Relaxed surfaces of MoSn2 (P6222)

Miller indices refer to the conventional cell with roughly a = 5.5 Å, c = 14.2 Å. A slab's termination, or an adsorbate's site, needn't be the most stable one. Unless it was free, the lattice is the bulk crystal's, which may come from another functional.

A (10-11) slab (12 Mo and 24 Sn atoms), relaxed in RPBE:
36
Lattice="5.577 0 0 2.7885 15.2097 0 0 0 23.1617" pbc="T T F"
Sn 5.552 2.642 7.345
Sn 6.994 9.175 7.375
Sn 1.494 5.585 7.793
Mo 2.826 2.963 7.85
Sn 6.991 12.42 8.193
Sn 2.677 0.248 8.312
Mo 4.128 12.904 8.733
Sn 4.144 10.065 8.94
Sn 4.227 5.154 9.12
Mo 5.692 7.615 9.321
Mo 2.751 7.597 9.381
Mo 4.053 2.317 9.916
Sn 8.294 15.035 9.976
Sn 1.307 3.107 10.342
Sn 6.977 9.701 10.82
Mo 2.89 12.21 10.76
Sn 5.646 12.97 11.187
Sn 1.431 5.92 11.34
Sn 4.22 7.714 11.822
Sn 2.857 0.664 11.975
Sn 4.189 3.933 12.342
Mo 5.678 1.424 12.401
Sn 4.096 10.526 12.819
Mo 6.841 11.317 13.246
Sn 2.717 13.808 13.186
Mo 2.903 6.019 13.841
Mo 5.54 6.036 13.781
Sn 7.016 8.479 14.042
Sn 1.355 3.569 14.222
Mo 1.339 0.73 14.428
Sn 5.465 13.385 14.85
Sn 4.202 1.213 14.969
Mo 5.614 10.671 15.311
Sn 4.282 8.048 15.368
Sn 4.206 4.459 15.786
Sn 2.763 10.992 15.817

A (10-11) slab with H added as an adsorbate (1 H, 12 Mo and 24 Sn atoms), relaxed in RPBE with the first 22 atoms held:
37
Lattice="5.577 0 0 2.7885 15.2097 0 0 0 23.1617" pbc="T T F"
Sn 5.552 2.642 6.095
Sn 6.994 9.175 6.125
Sn 1.494 5.585 6.543
Mo 2.826 2.963 6.6
Sn 6.991 12.42 6.943
Sn 2.677 0.248 7.062
Mo 4.128 12.904 7.483
Sn 4.144 10.065 7.69
Sn 4.227 5.154 7.87
Mo 2.751 7.597 8.131
Mo 5.692 7.615 8.071
Mo 4.053 2.317 8.666
Sn 8.294 15.035 8.726
Sn 1.307 3.107 9.092
Mo 2.89 12.21 9.51
Sn 6.977 9.701 9.57
Sn 5.646 12.97 9.937
Sn 1.431 5.92 10.09
Sn 4.22 7.714 10.572
Sn 2.857 0.664 10.725
Sn 4.189 3.933 11.092
Mo 5.678 1.424 11.151
Sn 4.105 10.53 11.559
Sn 2.719 13.798 11.932
Mo 6.846 11.328 11.986
Mo 2.837 5.997 12.613
Mo 5.618 6.022 12.572
Sn 7.052 8.547 12.686
Sn 1.368 3.491 12.908
Mo 1.333 0.69 13.174
Sn 5.459 13.369 13.608
Sn 4.194 1.16 13.704
H 1.426 6.148 13.865
Sn 4.295 8.055 14.056
Mo 5.621 10.663 14.051
Sn 4.215 4.414 14.512
Sn 2.772 10.968 14.565

A (10-11) slab with H added as an adsorbate (1 H, 12 Mo and 24 Sn atoms), relaxed in RPBE with the first 22 atoms held:
37
Lattice="5.577 0 0 2.7885 15.2097 0 0 0 23.1617" pbc="T T F"
Sn 5.552 2.642 6.095
Sn 6.994 9.175 6.125
Sn 1.494 5.585 6.543
Mo 2.826 2.963 6.6
Sn 6.991 12.42 6.943
Sn 2.677 0.248 7.062
Mo 4.128 12.904 7.483
Sn 4.144 10.065 7.69
Sn 4.227 5.154 7.87
Mo 2.751 7.597 8.131
Mo 5.692 7.615 8.071
Mo 4.053 2.317 8.666
Sn 8.294 15.035 8.726
Sn 1.307 3.107 9.092
Mo 2.89 12.21 9.51
Sn 6.977 9.701 9.57
Sn 5.646 12.97 9.937
Sn 1.431 5.92 10.09
Sn 4.22 7.714 10.572
Sn 2.857 0.664 10.725
Sn 4.189 3.933 11.092
Mo 5.678 1.424 11.151
Sn 4.096 10.509 11.566
Sn 2.711 13.774 11.922
Mo 6.843 11.294 11.997
Mo 5.556 6.017 12.531
Mo 2.886 5.994 12.603
Sn 1.399 3.532 12.754
Sn 7.023 8.457 12.799
Mo 1.342 0.65 13.2
Sn 5.479 13.341 13.622
Sn 4.174 1.167 13.697
Sn 4.275 8.029 14.099
Mo 5.614 10.638 14.063
Sn 4.215 4.288 14.38
H 0.942 1.767 14.481
Sn 2.765 10.957 14.569

A (10-11) slab with OH added as an adsorbate (1 H, 12 Mo, 1 O and 24 Sn atoms), relaxed in RPBE with the first 22 atoms held:
38
Lattice="5.577 0 0 2.7885 15.2097 0 0 0 23.1617" pbc="T T F"
Sn 5.552 2.642 6.095
Sn 6.994 9.175 6.125
Sn 1.494 5.585 6.543
Mo 2.826 2.963 6.6
Sn 6.991 12.42 6.943
Sn 2.677 0.248 7.062
Mo 4.128 12.904 7.483
Sn 4.144 10.065 7.69
Sn 4.227 5.154 7.87
Mo 2.751 7.597 8.131
Mo 5.692 7.615 8.071
Mo 4.053 2.317 8.666
Sn 8.294 15.035 8.726
Sn 1.307 3.107 9.092
Mo 2.89 12.21 9.51
Sn 6.977 9.701 9.57
Sn 5.646 12.97 9.937
Sn 1.431 5.92 10.09
Sn 4.22 7.714 10.572
Sn 2.857 0.664 10.725
Sn 4.189 3.933 11.092
Mo 5.678 1.424 11.151
Sn 4.102 10.528 11.57
Sn 2.723 13.819 11.888
Mo 6.85 11.312 11.993
Mo 5.534 6.051 12.518
Mo 2.912 6.017 12.594
Sn 7.021 8.482 12.774
Sn 1.352 3.584 12.878
Mo 1.385 0.653 13.204
Sn 4.051 1.594 13.582
Sn 5.526 13.385 13.575
Sn 4.28 8.06 14.115
Mo 5.619 10.668 14.063
Sn 4.243 4.538 14.605
Sn 2.77 10.985 14.563
O 0.247 0.675 14.957
H 2.8 15.011 15.315

A (10-11) slab with OH added as an adsorbate (1 H, 12 Mo, 1 O and 24 Sn atoms), relaxed in RPBE with the first 22 atoms held:
38
Lattice="5.577 0 0 2.7885 15.2097 0 0 0 23.1617" pbc="T T F"
Sn 5.552 2.642 6.095
Sn 6.994 9.175 6.125
Sn 1.494 5.585 6.543
Mo 2.826 2.963 6.6
Sn 6.991 12.42 6.943
Sn 2.677 0.248 7.062
Mo 4.128 12.904 7.483
Sn 4.144 10.065 7.69
Sn 4.227 5.154 7.87
Mo 2.751 7.597 8.131
Mo 5.692 7.615 8.071
Mo 4.053 2.317 8.666
Sn 8.294 15.035 8.726
Sn 1.307 3.107 9.092
Mo 2.89 12.21 9.51
Sn 6.977 9.701 9.57
Sn 5.646 12.97 9.937
Sn 1.431 5.92 10.09
Sn 4.22 7.714 10.572
Sn 2.857 0.664 10.725
Sn 4.189 3.933 11.092
Mo 5.678 1.424 11.151
Sn 4.151 10.527 11.566
Sn 2.731 13.824 11.914
Mo 6.891 11.333 11.962
Mo 5.506 6.047 12.531
Mo 2.901 6.027 12.59
Sn 6.968 8.498 12.734
Sn 1.344 3.574 12.971
Mo 1.349 0.733 13.177
Sn 5.471 13.361 13.482
Sn 4.21 1.22 13.719
Sn 4.235 8.005 14.169
Mo 5.62 10.64 14.277
Sn 2.855 11.101 14.341
Sn 4.196 4.458 14.535
O 5.708 10.599 16.234
H 6.471 10.92 16.739
